Relaxed structures from a DFT study of the reaction N-H* + SiH2I2 → N-SiH2I* + HI (first ligand exchange) on β-Si3N4(0001) with 6.0 NH2 and 6.0 NH per nm²

They can include metastable forms and reference structures, such as a clean host or a free molecule. Learned potentials proposed many of the starting structures, and made any amorphous part.

A slab (H47I2N69Si46), relaxed in r2SCAN+rVV10 with the first 60 atoms held:
164
Lattice="13.1581 0 0 -6.5791 11.3953 0 0 0 25" pbc="T T F"
H 10.907 0.976 6
H 6.859 1.361 6
H 1.971 1.461 6
H 4.328 4.775 6
H 0.28 5.159 6
H 8.55 5.26 6
H -2.251 8.573 6
H 6.859 8.958 6
H 1.971 9.058 6
H 4.546 1.866 6.36
H -0.657 2.727 6.36
H 9.269 3.005 6.359
H -2.033 5.664 6.36
H 5.922 6.525 6.36
H 2.689 6.803 6.359
H 4.546 9.463 6.36
H -0.657 10.323 6.36
H -3.89 10.602 6.359
N 8.772 0 7.197
Si 10.487 0.212 7.197
Si 7.731 1.379 7.197
Si 1.52 2.207 7.197
N -0.203 2.392 7.197
N 4.609 2.426 7.197
N 8.752 2.779 7.197
N 2.193 3.798 7.197
Si 3.908 4.011 7.197
Si 1.152 5.177 7.197
Si 8.099 6.006 7.197
N -1.97 6.225 7.197
N 6.376 6.191 7.197
N 2.173 6.577 7.197
N -4.386 7.597 7.197
Si -2.672 7.809 7.197
Si 7.731 8.975 7.197
Si 1.52 9.804 7.197
N -0.203 9.989 7.197
N 4.609 10.023 7.197
N -4.406 10.375 7.197
N 4.386 0 8.649
N 10.985 1.02 8.649
N 1.97 1.372 8.649
N 6.783 1.406 8.649
Si 5.059 1.591 8.649
Si -1.152 2.42 8.649
Si 9.251 3.586 8.649
N -2.193 3.799 8.649
N 4.406 4.818 8.649
N 0.203 5.205 8.649
N 8.549 5.171 8.649
Si -1.52 5.389 8.649
Si 5.427 6.218 8.649
Si 2.672 7.384 8.649
N 4.386 7.597 8.649
N -2.173 8.617 8.649
N 1.97 8.969 8.649
N 6.782 9.003 8.649
Si 5.059 9.188 8.649
Si -1.152 10.017 8.649
Si -3.908 11.183 8.649
N 8.773 0 10.13
Si 10.493 0.201 10.102
Si 7.739 1.391 10.101
Si 1.505 2.208 10.102
N -0.219 2.392 10.095
N 4.617 2.414 10.092
N 8.76 2.793 10.095
N 2.193 3.799 10.13
Si 3.914 3.999 10.102
Si 1.158 5.188 10.103
Si 8.085 6.006 10.103
N -1.962 6.211 10.094
N 6.359 6.191 10.097
N 2.181 6.591 10.096
N -4.387 7.597 10.131
Si -2.665 7.797 10.102
Si 7.738 8.987 10.101
Si 1.507 9.805 10.101
N -0.218 9.986 10.093
N 4.616 10.009 10.095
N -4.4 10.389 10.093
Si 5.077 1.583 11.55
N 10.99 1.004 11.556
N 1.951 1.376 11.555
N 6.796 1.421 11.554
Si -1.163 2.41 11.557
Si 9.246 3.604 11.556
N -2.193 3.8 11.648
N 4.411 4.798 11.56
N 0.215 5.219 11.557
N 8.531 5.177 11.557
Si -1.505 5.387 11.557
Si 5.416 6.203 11.56
Si 2.666 7.398 11.559
N -2.169 8.598 11.557
N 1.955 8.973 11.557
N 6.794 9.018 11.557
Si 5.074 9.183 11.556
Si -1.165 10.003 11.553
Si -3.909 11.201 11.55
N -2.191 11.393 11.637
N 4.386 7.595 11.659
N -0.158 2.419 12.939
N 4.558 2.439 12.929
N 8.753 2.728 12.937
N 6.424 6.216 12.941
N -2.022 6.251 12.938
N 2.171 6.523 12.942
N -0.159 10.023 12.934
N 4.558 10.053 12.934
N -4.393 10.322 12.93
Si 10.475 0.232 13.021
Si 7.721 1.369 13.02
Si 1.536 2.207 13.02
Si 3.898 4.01 13.018
Si 1.14 5.157 13.022
Si 8.12 6.007 13.025
Si -2.684 7.825 13.022
Si 7.73 8.967 13.013
Si 1.534 9.817 13.01
N 8.771 0.006 13.18
N 2.192 3.797 13.178
N 8.767 7.601 13.186
H 4.147 1.807 13.616
H 9.504 2.689 13.626
H -0.494 3.097 13.623
H -2.434 5.62 13.625
H 2.918 6.479 13.632
H 6.07 6.856 13.647
H 4.17 9.425 13.634
H -3.636 10.276 13.612
H -0.5 10.702 13.615
N 10.917 1.12 14.434
N 6.722 1.295 14.427
N 2.101 1.378 14.427
N 4.36 4.865 14.444
N 0.139 5.084 14.428
N 8.685 5.177 14.429
N -2.244 8.728 14.428
N 2.052 8.981 14.446
N 6.74 8.986 14.444
H 1.68 8.043 14.535
H 6.167 9.818 14.527
H 1.8 0.425 14.565
H 11.892 1.344 14.568
H 6.051 2.037 14.564
H 8.367 4.227 14.559
H 5.349 5.01 14.598
H -0.527 5.834 14.553
H -1.265 8.933 14.563
H 4.39 7.413 14.805
H 10.486 0.796 15.288
H 7.219 1.087 15.282
H 2.045 1.913 15.282
H 3.906 4.542 15.288
H 0.654 4.916 15.282
H 8.575 5.712 15.281
H -2.673 8.404 15.284
H 7.297 8.86 15.281
H 1.824 9.511 15.28
Si 4.42 7.827 16.204
H 4.485 9.278 16.464
I 6.344 6.766 17.336
I 2.423 6.94 17.354

A slab (H47I2N69Si46), relaxed in r2SCAN+rVV10 with the first 60 atoms held:
164
Lattice="13.1581 0 0 -6.5791 11.3953 0 0 0 25" pbc="T T F"
H 10.907 0.976 6
H 6.859 1.361 6
H 1.971 1.461 6
H 4.328 4.775 6
H 0.28 5.159 6
H 8.55 5.26 6
H -2.251 8.573 6
H 6.859 8.958 6
H 1.971 9.058 6
H 4.546 1.866 6.36
H -0.657 2.727 6.36
H 9.269 3.005 6.359
H -2.033 5.664 6.36
H 5.922 6.525 6.36
H 2.689 6.803 6.359
H 4.546 9.463 6.36
H -0.657 10.323 6.36
H -3.89 10.602 6.359
N 8.772 0 7.197
Si 10.487 0.212 7.197
Si 7.731 1.379 7.197
Si 1.52 2.207 7.197
N -0.203 2.392 7.197
N 4.609 2.426 7.197
N 8.752 2.779 7.197
N 2.193 3.798 7.197
Si 3.908 4.011 7.197
Si 1.152 5.177 7.197
Si 8.099 6.006 7.197
N -1.97 6.225 7.197
N 6.376 6.191 7.197
N 2.173 6.577 7.197
N -4.386 7.597 7.197
Si -2.672 7.809 7.197
Si 7.731 8.975 7.197
Si 1.52 9.804 7.197
N -0.203 9.989 7.197
N 4.609 10.023 7.197
N -4.406 10.375 7.197
N 4.386 0 8.649
N 10.985 1.02 8.649
N 1.97 1.372 8.649
N 6.783 1.406 8.649
Si 5.059 1.591 8.649
Si -1.152 2.42 8.649
Si 9.251 3.586 8.649
N -2.193 3.799 8.649
N 4.406 4.818 8.649
N 0.203 5.205 8.649
N 8.549 5.171 8.649
Si -1.52 5.389 8.649
Si 5.427 6.218 8.649
Si 2.672 7.384 8.649
N 4.386 7.597 8.649
N -2.173 8.617 8.649
N 1.97 8.969 8.649
N 6.782 9.003 8.649
Si 5.059 9.188 8.649
Si -1.152 10.017 8.649
Si -3.908 11.183 8.649
Si 10.491 0.204 10.101
Si 7.737 1.392 10.104
Si 1.505 2.209 10.101
N -0.22 2.393 10.093
N 4.621 2.414 10.096
N 8.758 2.793 10.095
N 2.192 3.8 10.127
Si 3.913 3.998 10.102
Si 1.156 5.187 10.101
Si 8.087 6.006 10.104
N -1.961 6.213 10.094
N 6.361 6.189 10.095
N 2.179 6.591 10.092
N -4.383 7.596 10.126
Si -2.664 7.797 10.102
Si 7.74 8.985 10.103
Si 1.506 9.805 10.098
N -0.218 9.984 10.097
N 4.612 10.01 10.096
N -4.397 10.388 10.093
N 2.19 11.392 10.134
N 10.97 1.019 11.548
Si 2.68 7.39 11.547
N 4.387 0.002 11.648
N 1.956 1.38 11.552
N 6.799 1.415 11.562
Si 5.078 1.589 11.559
Si -1.167 2.414 11.553
Si 9.243 3.603 11.559
N 4.406 4.802 11.556
N 0.212 5.224 11.555
N 8.526 5.175 11.559
Si -1.509 5.391 11.56
Si 5.419 6.202 11.556
N 4.391 7.595 11.645
N -2.167 8.599 11.559
N 1.956 8.966 11.562
N 6.8 9.007 11.556
Si 5.084 9.184 11.55
Si -1.169 10.006 11.555
Si -3.914 11.202 11.553
N -2.196 3.804 11.65
N -0.154 2.42 12.929
N 4.577 2.454 12.943
N 8.752 2.725 12.942
N 6.416 6.21 12.942
N -2.02 6.259 12.942
N 2.181 6.518 12.939
N -0.154 10.035 12.938
N 4.565 10.076 12.907
N -4.415 10.333 12.93
Si 10.489 0.247 13.024
Si 7.721 1.37 13.033
Si 1.539 2.206 13.019
Si 3.903 4.02 13.024
Si 1.14 5.147 13.016
Si 8.111 6.003 13.028
Si -2.697 7.829 13.023
Si 7.725 8.967 13.031
Si 1.541 9.839 12.985
N 8.781 0 13.197
N 2.196 3.796 13.168
N 8.76 7.594 13.171
H 4.17 1.823 13.633
H 9.497 2.701 13.638
H -0.501 3.08 13.624
H -2.442 5.627 13.624
H 2.98 6.383 13.566
H -3.675 10.306 13.63
H -0.482 10.745 13.595
H 6.029 6.811 13.664
H 4.636 9.528 13.754
H 1.467 7.877 14.114
N 10.932 1.138 14.423
N 6.736 1.268 14.445
N 2.104 1.388 14.428
N 4.3 4.939 14.423
N 0.148 5.095 14.423
N 8.675 5.184 14.437
N -2.28 8.745 14.422
N 6.758 8.98 14.449
N 1.765 8.802 14.476
H 1.794 0.443 14.598
H 11.907 1.356 14.557
H 6.078 2.012 14.625
H 8.346 4.241 14.588
H 5.258 5.158 14.649
H -0.551 5.811 14.554
H 4.157 8.041 14.61
H -1.319 9.001 14.576
H 6.351 9.841 14.779
H 1.032 9.126 15.106
H 6.991 8.384 15.232
H 10.503 0.81 15.279
H 7.24 1.011 15.284
H 2.098 1.937 15.275
H 3.79 4.717 15.267
H 0.624 4.873 15.285
H 8.596 5.727 15.287
H -2.75 8.488 15.278
Si 3.224 8.159 15.736
H 2.311 7.076 16.152
I 3.003 10.233 17.102
I 5.187 7.095 17.282

A slab (H47I2N69Si46), relaxed in r2SCAN+rVV10 with the first 60 atoms held:
164
Lattice="13.1581 0 0 -6.5791 11.3953 0 0 0 25" pbc="T T F"
H 10.907 0.976 6
H 6.859 1.361 6
H 1.971 1.461 6
H 4.328 4.775 6
H 0.28 5.159 6
H 8.55 5.26 6
H -2.251 8.573 6
H 6.859 8.958 6
H 1.971 9.058 6
H 4.546 1.866 6.36
H -0.657 2.727 6.36
H 9.269 3.005 6.359
H -2.033 5.664 6.36
H 5.922 6.525 6.36
H 2.689 6.803 6.359
H 4.546 9.463 6.36
H -0.657 10.323 6.36
H -3.89 10.602 6.359
N 8.772 0 7.197
Si 10.487 0.212 7.197
Si 7.731 1.379 7.197
Si 1.52 2.207 7.197
N -0.203 2.392 7.197
N 4.609 2.426 7.197
N 8.752 2.779 7.197
N 2.193 3.798 7.197
Si 3.908 4.011 7.197
Si 1.152 5.177 7.197
Si 8.099 6.006 7.197
N -1.97 6.225 7.197
N 6.376 6.191 7.197
N 2.173 6.577 7.197
N -4.386 7.597 7.197
Si -2.672 7.809 7.197
Si 7.731 8.975 7.197
Si 1.52 9.804 7.197
N -0.203 9.989 7.197
N 4.609 10.023 7.197
N -4.406 10.375 7.197
N 4.386 0 8.649
N 10.985 1.02 8.649
N 1.97 1.372 8.649
N 6.783 1.406 8.649
Si 5.059 1.591 8.649
Si -1.152 2.42 8.649
Si 9.251 3.586 8.649
N -2.193 3.799 8.649
N 4.406 4.818 8.649
N 0.203 5.205 8.649
N 8.549 5.171 8.649
Si -1.52 5.389 8.649
Si 5.427 6.218 8.649
Si 2.672 7.384 8.649
N 4.386 7.597 8.649
N -2.173 8.617 8.649
N 1.97 8.969 8.649
N 6.782 9.003 8.649
Si 5.059 9.188 8.649
Si -1.152 10.017 8.649
Si -3.908 11.183 8.649
N 8.773 0 10.13
Si 10.493 0.201 10.102
Si 7.739 1.391 10.101
Si 1.506 2.208 10.102
N -0.219 2.392 10.095
N 4.618 2.414 10.092
N 8.76 2.793 10.095
N 2.193 3.799 10.13
Si 3.914 3.999 10.102
Si 1.158 5.188 10.103
Si 8.085 6.007 10.103
N -1.962 6.211 10.094
N 6.359 6.191 10.097
N 2.182 6.591 10.097
N -4.387 7.597 10.131
Si -2.665 7.797 10.102
Si 7.738 8.987 10.101
Si 1.507 9.805 10.101
N -0.218 9.985 10.094
N 4.616 10.009 10.095
N -4.4 10.389 10.093
Si 5.077 1.582 11.549
N 10.99 1.004 11.556
N 1.951 1.376 11.555
N 6.796 1.42 11.554
Si -1.163 2.41 11.557
Si 9.246 3.604 11.556
N -2.193 3.8 11.649
N 4.411 4.798 11.56
N 0.215 5.219 11.557
N 8.531 5.177 11.557
Si -1.505 5.387 11.558
Si 5.416 6.204 11.56
Si 2.666 7.398 11.559
N -2.169 8.597 11.557
N 1.955 8.974 11.558
N 6.793 9.017 11.557
Si 5.073 9.184 11.556
Si -1.165 10.002 11.553
Si -3.909 11.201 11.551
N -2.191 11.393 11.638
N 4.386 7.596 11.659
N -0.158 2.418 12.939
N 4.559 2.439 12.929
N 8.752 2.728 12.937
N 6.424 6.216 12.942
N -2.02 6.252 12.938
N 2.17 6.523 12.943
N -0.16 10.022 12.935
N 4.558 10.054 12.934
N -4.393 10.322 12.931
Si 10.474 0.233 13.02
Si 7.72 1.369 13.02
Si 1.537 2.207 13.02
Si 3.898 4.01 13.018
Si 1.141 5.157 13.022
Si 8.12 6.006 13.024
Si -2.683 7.825 13.023
Si 7.73 8.967 13.012
Si 1.534 9.816 13.011
N 8.77 0.006 13.18
N 2.193 3.797 13.178
N 8.767 7.6 13.186
H 4.149 1.807 13.616
H 9.503 2.691 13.625
H -0.495 3.096 13.623
H -2.43 5.62 13.626
H 2.918 6.478 13.632
H 6.071 6.857 13.647
H 4.166 9.426 13.632
H -3.636 10.276 13.612
H -0.501 10.699 13.616
N 10.915 1.125 14.431
N 6.721 1.295 14.427
N 2.102 1.379 14.427
N 4.36 4.863 14.445
N 0.141 5.083 14.428
N 8.686 5.177 14.429
N -2.247 8.727 14.43
N 2.057 8.982 14.445
N 6.739 8.986 14.444
H 1.689 8.043 14.54
H 6.165 9.818 14.52
H 1.801 0.425 14.566
H 11.89 1.346 14.572
H 6.051 2.038 14.565
H 8.365 4.229 14.562
H 5.348 5.009 14.603
H -0.521 5.834 14.563
H -1.268 8.93 14.571
H 4.397 7.395 14.822
H 10.472 0.82 15.286
H 7.217 1.086 15.283
H 2.051 1.914 15.282
H 3.9 4.549 15.288
H 0.655 4.9 15.28
H 8.579 5.714 15.28
H -2.682 8.404 15.284
H 7.3 8.871 15.28
H 1.839 9.513 15.281
Si 4.449 7.835 16.212
H 4.518 9.29 16.449
I 6.378 6.785 17.344
I 2.453 6.981 17.391

A slab (H47I2N69Si46), relaxed in r2SCAN+rVV10 with the first 60 atoms held:
164
Lattice="13.1581 0 0 -6.5791 11.3953 0 0 0 25" pbc="T T F"
H 10.907 0.976 6
H 6.859 1.361 6
H 1.971 1.461 6
H 4.328 4.775 6
H 0.28 5.159 6
H 8.55 5.26 6
H -2.251 8.573 6
H 6.859 8.958 6
H 1.971 9.058 6
H 4.546 1.866 6.36
H -0.657 2.727 6.36
H 9.268 3.005 6.359
H -2.033 5.664 6.36
H 5.922 6.525 6.36
H 2.69 6.803 6.359
H 4.546 9.463 6.36
H -0.657 10.323 6.36
H -3.89 10.602 6.359
N 8.772 0 7.197
Si 10.487 0.212 7.197
Si 7.731 1.378 7.197
Si 1.52 2.207 7.197
N -0.203 2.392 7.197
N 4.609 2.426 7.197
N 8.752 2.779 7.197
N 2.193 3.798 7.197
Si 3.908 4.011 7.197
Si 1.152 5.177 7.197
Si 8.099 6.006 7.197
N -1.97 6.225 7.197
N 6.376 6.19 7.197
N 2.173 6.577 7.197
N -4.386 7.597 7.197
Si -2.672 7.809 7.197
Si 7.731 8.975 7.197
Si 1.52 9.804 7.197
N -0.203 9.989 7.197
N 4.609 10.023 7.197
N -4.406 10.375 7.197
N 4.386 0 8.649
N 10.985 1.02 8.649
N 1.97 1.372 8.649
N 6.782 1.406 8.649
Si 5.059 1.591 8.649
Si -1.152 2.42 8.649
Si 9.251 3.586 8.649
N -2.193 3.798 8.649
N 4.406 4.818 8.649
N 0.203 5.205 8.649
N 8.549 5.171 8.649
Si -1.52 5.39 8.649
Si 5.427 6.218 8.649
Si 2.672 7.384 8.649
N 4.386 7.597 8.649
N -2.173 8.617 8.649
N 1.97 8.969 8.649
N 6.782 9.003 8.649
Si 5.059 9.188 8.649
Si -1.152 10.017 8.649
Si -3.908 11.183 8.649
N 8.771 0 10.13
Si 10.493 0.2 10.102
Si 7.738 1.39 10.102
Si 1.506 2.208 10.101
N -0.218 2.391 10.093
N 4.617 2.411 10.098
N 8.759 2.792 10.092
N 2.193 3.798 10.131
Si 3.914 3.998 10.103
Si 1.159 5.189 10.102
Si 8.084 6.007 10.101
N -1.96 6.214 10.094
N 6.359 6.19 10.095
N 2.181 6.59 10.095
N -4.386 7.598 10.131
Si -2.666 7.798 10.101
Si 7.737 8.987 10.103
Si 1.506 9.804 10.103
N -0.22 9.989 10.097
N 4.617 10.009 10.095
N -4.397 10.389 10.096
Si 9.249 3.605 11.55
N 10.991 1.002 11.555
N 1.952 1.375 11.557
N 6.797 1.421 11.56
Si 5.078 1.589 11.561
Si -1.167 2.409 11.551
N -2.192 3.801 11.638
N 4.409 4.799 11.557
N 0.218 5.219 11.557
N 8.53 5.176 11.554
Si -1.501 5.385 11.553
Si 5.414 6.206 11.556
Si 2.666 7.398 11.558
N 4.385 7.596 11.649
N -2.17 8.602 11.558
N 1.952 8.972 11.557
N 6.794 9.016 11.556
Si 5.073 9.183 11.557
Si -1.161 10.005 11.56
Si -3.911 11.197 11.557
N 4.387 0.001 11.66
N -0.164 2.43 12.931
N 4.563 2.456 12.942
N 8.767 2.729 12.929
N -2.021 6.246 12.935
N 6.419 6.216 12.937
N 2.176 6.519 12.938
N -0.155 10.014 12.943
N 4.564 10.049 12.939
N -4.407 10.316 12.935
Si 10.478 0.228 13.021
Si 7.737 1.371 13.018
Si 1.527 2.211 13.013
Si 3.896 4.029 13.025
Si 1.144 5.159 13.023
Si 8.113 6.002 13.02
Si -2.689 7.816 13.012
Si 7.719 8.954 13.021
Si 1.543 9.804 13.023
N 8.773 0 13.179
N 2.192 3.792 13.186
N 8.768 7.593 13.181
H 4.183 1.829 13.647
H 9.519 2.691 13.616
H -0.502 3.108 13.613
H -2.436 5.612 13.616
H 2.928 6.479 13.626
H 6.076 6.886 13.625
H 4.145 9.419 13.623
H -3.67 10.294 13.635
H -0.491 10.682 13.633
N 10.914 1.131 14.427
N 2.007 1.345 14.444
N 6.765 1.345 14.445
N 4.332 4.934 14.429
N 0.145 5.086 14.43
N 8.675 5.174 14.428
N -2.226 8.683 14.447
N 6.726 8.89 14.431
N 2.107 8.975 14.428
H 1.573 0.433 14.528
H -1.227 8.83 14.539
H 11.89 1.347 14.565
H 6.147 2.129 14.6
H 8.365 4.223 14.568
H 5.314 5.133 14.557
H -0.521 5.833 14.57
H 1.79 8.024 14.556
H 6.047 9.624 14.572
H 4.547 0.105 14.813
H 10.477 0.817 15.283
H 7.271 1.11 15.289
H 1.839 1.891 15.281
H 3.924 4.572 15.281
H 0.642 4.872 15.284
H 8.61 5.71 15.282
H -2.574 8.225 15.282
H 7.211 8.658 15.286
H 1.999 9.506 15.282
Si -2.41 11.322 16.211
H -3.699 10.65 16.467
I 4.114 2.123 17.341
I -0.646 10.036 17.365

A slab (H46IN69Si46), relaxed in r2SCAN+rVV10 with the first 60 atoms held:
162
Lattice="13.1581 0 0 -6.5791 11.3953 0 0 0 25" pbc="T T F"
H 10.907 0.976 6
H 6.859 1.361 6
H 1.971 1.461 6
H 4.328 4.775 6
H 0.28 5.159 6
H 8.55 5.26 6
H -2.251 8.573 6
H 6.859 8.958 6
H 1.971 9.058 6
H 4.546 1.866 6.36
H -0.657 2.727 6.36
H 9.269 3.005 6.359
H -2.033 5.664 6.36
H 5.922 6.525 6.36
H 2.689 6.803 6.359
H 4.546 9.463 6.36
H -0.657 10.323 6.36
H -3.89 10.602 6.359
N 8.772 0 7.197
Si 10.487 0.212 7.197
Si 7.731 1.379 7.197
Si 1.52 2.207 7.197
N -0.203 2.392 7.197
N 4.609 2.426 7.197
N 8.752 2.779 7.197
N 2.193 3.798 7.197
Si 3.908 4.011 7.197
Si 1.152 5.177 7.197
Si 8.099 6.006 7.197
N -1.97 6.225 7.197
N 6.376 6.191 7.197
N 2.173 6.577 7.197
N -4.386 7.597 7.197
Si -2.672 7.809 7.197
Si 7.731 8.975 7.197
Si 1.52 9.804 7.197
N -0.203 9.989 7.197
N 4.609 10.023 7.197
N -4.406 10.375 7.197
N 4.386 0 8.649
N 10.985 1.02 8.649
N 1.97 1.372 8.649
N 6.783 1.406 8.649
Si 5.059 1.591 8.649
Si -1.152 2.42 8.649
Si 9.251 3.586 8.649
N -2.193 3.799 8.649
N 4.406 4.818 8.649
N 0.203 5.205 8.649
N 8.549 5.171 8.649
Si -1.52 5.389 8.649
Si 5.427 6.218 8.649
Si 2.672 7.384 8.649
N 4.386 7.597 8.649
N -2.173 8.617 8.649
N 1.97 8.969 8.649
N 6.782 9.003 8.649
Si 5.059 9.188 8.649
Si -1.152 10.017 8.649
Si -3.908 11.183 8.649
Si 10.492 0.201 10.104
Si 7.738 1.391 10.103
Si 1.505 2.208 10.102
N -0.22 2.391 10.095
N 4.618 2.414 10.094
N 8.761 2.791 10.094
N 2.192 3.799 10.131
Si 3.914 3.999 10.101
Si 1.159 5.189 10.102
Si 8.087 6.006 10.102
N -1.961 6.212 10.094
N 6.361 6.19 10.093
N 2.183 6.591 10.095
N -4.386 7.597 10.13
Si -2.665 7.797 10.102
Si 7.739 8.987 10.102
Si 1.504 9.803 10.102
N -0.219 9.988 10.093
N 4.616 10.009 10.097
N -4.4 10.39 10.094
N 2.192 11.393 10.136
N 4.381 0.003 11.641
N 10.987 1.001 11.559
N 1.95 1.378 11.556
N 6.796 1.423 11.557
Si 5.076 1.587 11.554
Si -1.164 2.407 11.557
Si 9.248 3.602 11.556
N -2.191 3.799 11.646
N 4.412 4.801 11.555
N 0.218 5.227 11.559
N 8.532 5.174 11.555
Si -1.504 5.387 11.557
Si 5.421 6.205 11.555
Si 2.674 7.398 11.553
N 4.39 7.596 11.649
N -2.167 8.6 11.555
N 1.944 8.967 11.563
N 6.797 9.016 11.556
Si 5.079 9.185 11.557
Si -1.17 10.01 11.551
Si -3.916 11.201 11.555
N -0.156 2.425 12.935
N 4.561 2.449 12.937
N 8.758 2.724 12.936
N 6.425 6.217 12.937
N -2.016 6.253 12.937
N 2.203 6.512 12.946
N -0.165 10.043 12.928
N 4.556 10.052 12.936
N -4.406 10.325 12.936
Si 10.476 0.233 13.03
Si 7.72 1.371 13.026
Si 1.537 2.208 13.021
Si 3.9 4.019 13.017
Si 1.145 5.157 13.021
Si 8.12 6.007 13.02
Si -2.681 7.826 13.02
Si 7.726 8.961 13.021
Si 1.523 9.822 13.012
N 8.768 0.001 13.199
N 2.196 3.798 13.181
N -4.384 7.597 13.179
H 4.149 1.816 13.621
H 9.511 2.681 13.623
H -0.502 3.092 13.624
H -2.431 5.621 13.622
H 3.006 6.376 13.566
H 6.087 6.9 13.615
H -3.655 10.288 13.624
H -0.508 10.72 13.61
H 4.251 9.423 13.672
H 1.893 7.894 14.208
N 10.918 1.14 14.428
N 6.716 1.311 14.426
N 2.097 1.379 14.428
N 4.335 4.935 14.417
N 0.147 5.103 14.427
N 8.682 5.177 14.425
N -2.237 8.73 14.423
N 1.94 8.898 14.421
N 6.73 8.883 14.425
H 11.901 1.337 14.548
H 1.778 0.432 14.571
H 6.055 2.061 14.563
H 8.374 4.226 14.568
H 5.312 5.151 14.553
H -0.52 5.85 14.557
H -1.257 8.936 14.554
H 6.093 9.638 14.626
H 10.52 0.786 15.288
H 7.197 1.074 15.282
H 2.042 1.917 15.282
H 3.899 4.631 15.276
H 0.637 4.893 15.285
H 8.64 5.713 15.281
H -2.669 8.421 15.282
H 7.194 8.572 15.267
Si 1.896 9.321 16.051
H 1.239 10.626 16.275
H 1.261 8.262 16.867
I 4.135 9.602 17.117

A slab (H46IN69Si46), relaxed in r2SCAN+rVV10 with the first 60 atoms held:
162
Lattice="13.1581 0 0 -6.5791 11.3953 0 0 0 25" pbc="T T F"
H 10.907 0.976 6
H 6.859 1.361 6
H 1.971 1.461 6
H 4.328 4.775 6
H 0.28 5.159 6
H 8.55 5.26 6
H -2.251 8.573 6
H 6.859 8.958 6
H 1.971 9.058 6
H 4.546 1.866 6.36
H -0.657 2.727 6.36
H 9.269 3.005 6.359
H -2.033 5.664 6.36
H 5.922 6.525 6.36
H 2.689 6.803 6.359
H 4.546 9.463 6.36
H -0.657 10.323 6.36
H -3.89 10.602 6.359
N 8.772 0 7.197
Si 10.487 0.212 7.197
Si 7.731 1.379 7.197
Si 1.52 2.207 7.197
N -0.203 2.392 7.197
N 4.609 2.426 7.197
N 8.752 2.779 7.197
N 2.193 3.798 7.197
Si 3.908 4.011 7.197
Si 1.152 5.177 7.197
Si 8.099 6.006 7.197
N -1.97 6.225 7.197
N 6.376 6.191 7.197
N 2.173 6.577 7.197
N -4.386 7.597 7.197
Si -2.672 7.809 7.197
Si 7.731 8.975 7.197
Si 1.52 9.804 7.197
N -0.203 9.989 7.197
N 4.609 10.023 7.197
N -4.406 10.375 7.197
N 4.386 0 8.649
N 10.985 1.02 8.649
N 1.97 1.372 8.649
N 6.783 1.406 8.649
Si 5.059 1.591 8.649
Si -1.152 2.42 8.649
Si 9.251 3.586 8.649
N -2.193 3.799 8.649
N 4.406 4.818 8.649
N 0.203 5.205 8.649
N 8.549 5.171 8.649
Si -1.52 5.389 8.649
Si 5.427 6.218 8.649
Si 2.672 7.384 8.649
N 4.386 7.597 8.649
N -2.173 8.617 8.649
N 1.97 8.969 8.649
N 6.782 9.003 8.649
Si 5.059 9.188 8.649
Si -1.152 10.017 8.649
Si -3.908 11.183 8.649
Si 10.492 0.202 10.103
Si 7.738 1.391 10.104
Si 1.505 2.207 10.102
N -0.22 2.391 10.095
N 4.619 2.413 10.095
N 8.761 2.792 10.094
N 2.193 3.799 10.129
Si 3.915 3.998 10.101
Si 1.158 5.188 10.102
Si 8.086 6.007 10.102
N -1.961 6.212 10.094
N 6.361 6.191 10.094
N 2.181 6.591 10.094
N -4.385 7.597 10.129
Si -2.664 7.798 10.103
Si 7.74 8.987 10.101
Si 1.504 9.804 10.101
N -0.219 9.987 10.095
N 4.616 10.01 10.095
N -4.399 10.389 10.094
N 2.192 11.394 10.134
N 4.385 0.001 11.646
N 10.987 1.003 11.557
N 1.952 1.376 11.555
N 6.798 1.419 11.558
Si 5.079 1.586 11.556
Si -1.164 2.408 11.557
Si 9.246 3.602 11.556
N -2.193 3.799 11.648
N 4.41 4.803 11.555
N 0.214 5.222 11.556
N 8.531 5.175 11.556
Si -1.507 5.386 11.556
Si 5.419 6.207 11.556
Si 2.671 7.399 11.551
N -2.168 8.599 11.558
N 1.949 8.971 11.558
N 6.796 9.015 11.555
Si 5.079 9.186 11.554
Si -1.167 10.006 11.556
Si -3.913 11.199 11.556
N 4.388 7.599 11.652
N -0.155 2.422 12.935
N 4.562 2.453 12.935
N 8.753 2.724 12.935
N 6.423 6.218 12.937
N -2.018 6.253 12.938
N 2.191 6.508 12.937
N -0.16 10.026 12.936
N 4.565 10.059 12.933
N -4.407 10.323 12.937
Si 10.477 0.237 13.027
Si 7.717 1.369 13.032
Si 1.539 2.206 13.02
Si 3.898 4.021 13.016
Si 1.142 5.152 13.018
Si 8.119 6.006 13.022
Si -2.681 7.826 13.025
Si 7.724 8.96 13.019
Si 1.53 9.821 13.011
N 8.772 0 13.204
N 2.194 3.796 13.181
N 8.771 7.597 13.183
H 4.158 1.82 13.624
H 9.502 2.693 13.625
H -0.499 3.092 13.622
H -2.428 5.62 13.623
H 2.98 6.4 13.578
H 6.079 6.889 13.622
H 4.238 9.419 13.648
H -3.651 10.279 13.621
H -0.507 10.693 13.624
H 1.785 7.894 14.214
N 10.918 1.146 14.422
N 6.717 1.305 14.424
N 2.1 1.378 14.427
N 4.333 4.934 14.42
N 0.146 5.1 14.426
N 8.677 5.175 14.427
N -2.247 8.73 14.429
N 1.986 8.883 14.398
N 6.722 8.898 14.431
H 1.796 0.426 14.569
H 11.894 1.357 14.57
H 6.048 2.04 14.588
H 8.359 4.228 14.576
H 5.313 5.132 14.56
H -0.522 5.845 14.559
H -1.274 8.947 14.59
H 6.117 9.689 14.6
H 10.455 0.88 15.279
H 7.123 0.952 15.279
H 2.056 1.914 15.282
H 3.895 4.621 15.276
H 0.637 4.887 15.284
H 8.646 5.714 15.281
H -2.699 8.441 15.284
H 7.223 8.646 15.273
Si 2.337 9.246 16.005
H 3.377 10.291 16.135
H 2.736 8.011 16.717
I 0.416 10.141 17.321
